Relaxed structures from a DFT study of an adlayer of SiH on Si-terminated HfSi(210) (axes b < c < a)

They can include metastable forms and reference structures, such as a clean host or a free molecule. Learned potentials proposed many of the starting structures, and made any amorphous part.

A slab (H15Hf24Si39), relaxed in rev-vdW-DF2 with the first 20 atoms held:
78
Lattice="11.48 0 0 -4.7718 9.3161 0 0 0 22.5" pbc="T T F"
Si 0.788 1.233 6
Si 4.815 4.577 6
Si -1.598 5.891 6
Si 2.429 9.235 6
Hf 9.566 1.217 6.156
Hf 3.223 2.393 6.156
Hf 7.18 5.875 6.156
Hf 0.837 7.051 6.156
Hf 6.514 2.595 6.669
Hf 0.172 3.771 6.669
Hf 4.129 7.253 6.669
Hf -2.214 8.428 6.669
Si 4.923 0.411 6.825
Si 8.95 3.754 6.825
Si 2.537 5.069 6.825
Si 6.564 8.412 6.825
Si 2.329 3.303 8.543
Si 7.395 4.618 8.543
Si -0.057 7.961 8.543
Si 5.009 9.276 8.543
Hf 0.754 1.098 8.711
Hf 4.689 4.622 8.712
Hf -1.638 5.761 8.688
Hf 2.295 9.287 8.699
Hf 3.993 1.308 9.309
Si 6.442 2.497 9.329
Hf 9.156 2.481 9.289
Si 0.06 3.779 9.336
Hf 1.634 5.975 9.288
Hf 6.764 7.145 9.28
Si 4.071 7.166 9.345
Si -2.33 8.417 9.357
Si 2.564 8.028 11.046
Si -0.112 2.077 11.063
Si 4.952 3.349 11.059
Si -2.513 6.659 11.088
Hf 7.324 4.504 11.178
Hf 2.255 3.337 11.288
Hf -0.168 7.968 11.307
Hf 5.01 9.193 11.373
Hf -0.826 4.677 11.728
Hf 1.583 0.006 11.788
Hf 6.664 1.248 11.759
Hf 4.254 5.926 11.756
Si 9.035 2.557 11.991
Si 1.54 5.912 12.023
Si 6.724 7.084 12.026
Si 3.97 1.27 12.06
Si 1.813 1.856 13.642
Si 7.258 3.161 13.601
Si 3.767 4.022 13.573
Si 0.945 4.067 13.607
Si 5.988 5.148 13.561
Si 1.191 8.628 13.605
Si 8.18 0.311 13.671
Si -0.311 0.706 13.666
Si 4.761 7.712 13.657
Si -1.459 8.44 13.664
Si -1.046 2.912 13.914
Si -1.469 6.044 13.906
Si 2.618 6.828 13.94
Si 5.162 2.208 13.985
Si -3.482 7.242 14
H 7.974 3.287 14.905
H 2.395 1.805 15.025
H 3.353 4.337 14.987
H 1.159 4.643 14.967
H 6.168 5.494 15.014
H 5.375 7.637 15.011
H 0.899 8.943 15.048
H -1.323 9.062 15.018
H 11.206 0.257 15.101
H 8.4 0.851 15.059
H -1.455 3.257 15.312
H -0.968 5.937 15.332
H 5.063 1.706 15.389
H 2.557 6.35 15.356
H -3.907 7.707 15.356

A slab (H15Hf24Si39), relaxed in rev-vdW-DF2 with the first 20 atoms held:
78
Lattice="11.48 0 0 -4.7718 9.3161 0 0 0 22.5" pbc="T T F"
Si 0.788 1.233 6
Si 4.815 4.577 6
Si -1.598 5.891 6
Si 2.429 9.235 6
Hf 9.566 1.217 6.156
Hf 3.223 2.393 6.156
Hf 7.18 5.875 6.156
Hf 0.837 7.051 6.156
Hf 6.514 2.595 6.669
Hf 0.172 3.771 6.669
Hf 4.129 7.253 6.669
Hf -2.214 8.428 6.669
Si 4.923 0.411 6.825
Si 8.95 3.754 6.825
Si 2.537 5.069 6.825
Si 6.564 8.412 6.825
Si 2.329 3.303 8.543
Si 7.395 4.618 8.543
Si -0.057 7.961 8.543
Si 5.009 9.276 8.543
Hf 0.752 1.097 8.715
Hf 4.682 4.628 8.712
Hf -1.634 5.757 8.739
Hf 2.294 9.287 8.694
Hf 4.008 1.318 9.243
Si 6.456 2.503 9.348
Hf 9.157 2.491 9.303
Si 0.068 3.767 9.347
Hf 1.62 5.978 9.315
Hf 6.775 7.139 9.292
Si 4.058 7.174 9.312
Si -2.331 8.437 9.37
Si 2.547 8.005 11.011
Si -0.126 2.036 11.081
Si 4.952 3.35 11.065
Si -2.548 6.72 11.105
Hf 4.929 9.185 11.19
Hf 2.241 3.396 11.312
Hf 7.387 4.517 11.29
Hf -0.186 7.99 11.321
Hf 4.259 5.895 11.673
Hf 6.656 1.252 11.773
Hf -0.732 4.669 11.756
Si 3.952 1.27 11.905
Hf -3.25 9.307 11.859
Si 9.073 2.507 12.077
Si 1.61 6.022 12.135
Si 6.517 7.219 12.064
Si 1.287 8.577 13.537
Si 3.54 9.264 13.515
Si 10.802 0.328 13.603
H 0.931 0.614 13.624
Si 7.085 3.102 13.627
Si 3.798 4.089 13.617
Si 5.95 5.235 13.581
Si -2.677 5.253 13.577
Si 0.912 3.708 13.739
Si -0.524 6.401 13.677
Si -1.437 8.583 13.679
Si 2.458 1.891 13.755
Si 3.146 6.952 13.877
Si 4.966 2.07 13.982
Si -3.424 7.396 13.972
Si -1.086 2.575 14.069
H 8.423 0.541 14.905
H 6.014 8.846 14.878
H 7.611 2.95 15.016
H 1.247 4.449 14.99
H 3.417 4.44 15.027
H 8.852 4.738 14.988
H 6.085 5.717 14.996
H 1.063 8.726 15.016
H -1.062 9.063 15.043
H 0.028 6.338 15.069
H 2.87 6.537 15.294
H 5.143 1.644 15.41
H 9.832 2.911 15.412
H -3.793 7.649 15.401

A slab (H16Hf24Si40), relaxed in rev-vdW-DF2 with the first 20 atoms held:
80
Lattice="11.48 0 0 -4.7718 9.3161 0 0 0 22.5" pbc="T T F"
Si 0.788 1.233 6
Si 4.815 4.577 6
Si -1.598 5.891 6
Si 2.429 9.235 6
Hf 9.566 1.217 6.156
Hf 3.223 2.393 6.156
Hf 7.18 5.875 6.156
Hf 0.837 7.051 6.156
Hf 6.514 2.595 6.669
Hf 0.172 3.771 6.669
Hf 4.129 7.253 6.669
Hf -2.214 8.428 6.669
Si 4.923 0.411 6.825
Si 8.95 3.754 6.825
Si 2.537 5.069 6.825
Si 6.564 8.412 6.825
Si 2.329 3.303 8.543
Si 7.395 4.618 8.543
Si -0.057 7.961 8.543
Si 5.009 9.276 8.543
Hf 0.746 1.105 8.697
Hf 4.683 4.627 8.703
Hf -1.64 5.763 8.697
Hf 2.297 9.286 8.702
Hf 4.002 1.315 9.302
Si 6.447 2.499 9.331
Hf 9.144 2.475 9.281
Si 0.051 3.781 9.333
Hf 1.616 5.973 9.302
Hf 6.758 7.133 9.281
Si 4.061 7.157 9.331
Si -2.335 8.439 9.333
Si -0.139 2.062 11.042
Si -2.525 6.72 11.042
Si 4.946 3.352 11.051
Si 2.56 8.009 11.051
Hf 2.221 3.336 11.313
Hf 7.362 4.516 11.309
Hf -0.165 7.994 11.313
Hf 4.976 9.174 11.309
Hf 1.536 0.017 11.746
Hf 6.677 1.253 11.74
Hf -0.85 4.675 11.746
Hf 4.291 5.912 11.74
Si 3.963 1.244 12.023
Si 9.072 2.483 12.005
Si 1.577 5.901 12.023
Si 6.687 7.141 12.005
Si 8.245 0.305 13.623
Si 11.127 0.643 13.589
Si 1.736 1.847 13.605
Si 7.179 3.015 13.638
Si 3.659 4.008 13.564
Si 0.894 4.053 13.626
Si 5.859 4.964 13.622
Si 8.742 5.302 13.589
Si -0.65 6.505 13.605
Si 4.793 7.673 13.639
Si -1.492 8.71 13.625
Si 1.273 8.667 13.564
Si 5.027 2.175 13.937
Si -1.063 2.828 13.936
Si 2.641 6.833 13.937
Si -3.449 7.487 13.936
H 11.188 0.199 15.026
H 8.487 0.786 15.026
H 2.261 1.784 15.012
H 7.768 2.952 15.003
H 3.306 4.325 14.992
H 1.175 4.547 15.001
H 8.803 4.857 15.026
H 6.103 5.444 15.025
H -0.125 6.442 15.012
H 5.381 7.609 15.004
H 0.92 8.983 14.992
H -1.211 9.205 15.001
H 4.966 1.711 15.358
H -1.454 3.061 15.361
H 2.579 6.369 15.358
H -3.842 7.719 15.361

A slab (H16Hf24Si40), relaxed in rev-vdW-DF2 with the first 20 atoms held:
80
Lattice="11.48 0 0 -4.7718 9.3161 0 0 0 22.5" pbc="T T F"
Si 0.788 1.233 6
Si 4.815 4.577 6
Si -1.598 5.891 6
Si 2.429 9.235 6
Hf 9.566 1.217 6.156
Hf 3.223 2.393 6.156
Hf 7.18 5.875 6.156
Hf 0.837 7.051 6.156
Hf 6.514 2.595 6.669
Hf 0.172 3.771 6.669
Hf 4.129 7.253 6.669
Hf -2.214 8.428 6.669
Si 4.923 0.411 6.825
Si 8.95 3.754 6.825
Si 2.537 5.069 6.825
Si 6.564 8.412 6.825
Si 2.329 3.303 8.543
Si 7.395 4.618 8.543
Si -0.057 7.961 8.543
Si 5.009 9.276 8.543
Hf 0.745 1.113 8.7
Hf 4.681 4.615 8.707
Hf -1.637 5.755 8.69
Hf 2.298 9.28 8.703
Hf 6.78 7.123 9.152
Hf 4.005 1.316 9.325
Si 6.446 2.491 9.345
Hf 9.143 2.483 9.293
Hf 1.625 5.971 9.322
Si 4.078 7.148 9.348
Si -2.328 8.448 9.328
Si 0.052 3.783 9.352
Si -2.539 6.72 11.01
Si 2.568 7.994 11.039
Si -0.155 2.061 11.052
Si 4.944 3.34 11.072
Hf 2.213 3.349 11.335
Hf 7.343 4.527 11.349
Hf -0.195 7.963 11.325
Hf 4.98 9.142 11.36
Si 6.735 7.143 11.748
Hf 1.5 0.009 11.766
Hf 6.67 1.233 11.752
Hf -0.891 4.684 11.765
Hf 4.358 5.922 11.819
Si 9.053 2.465 12.034
Si 3.945 1.213 12.055
Si 1.595 5.942 12.065
Si 1.191 8.608 13.535
Si 8.195 0.041 13.606
Si 1.729 1.847 13.613
Si 3.674 3.984 13.581
Si 0.85 4.053 13.629
Si -1.615 8.625 13.64
Si 11.123 0.577 13.689
Si 7.178 2.981 13.669
Si 8.632 5.388 13.653
Si -0.711 6.47 13.655
Si 5.865 4.987 13.766
Si 5.237 7.531 13.826
Si 2.817 6.877 13.905
Si 5.035 2.134 13.956
Si -1.094 2.785 13.953
Si -3.74 7.524 14.104
H 8.371 0.55 15.013
H 2.265 1.807 15.015
H 7.803 2.836 15.011
H 3.232 4.266 14.991
H 1.138 4.523 15.014
H -0.133 6.432 15.039
H 0.892 8.821 14.993
H -1.22 9.181 14.964
H 8.733 4.835 15.052
H 11.225 0.283 15.174
H 5.925 5.152 15.269
H 2.593 6.413 15.31
H 4.877 7.653 15.302
H 4.962 1.623 15.36
H -1.494 3.078 15.364
H -3.535 7.833 15.579
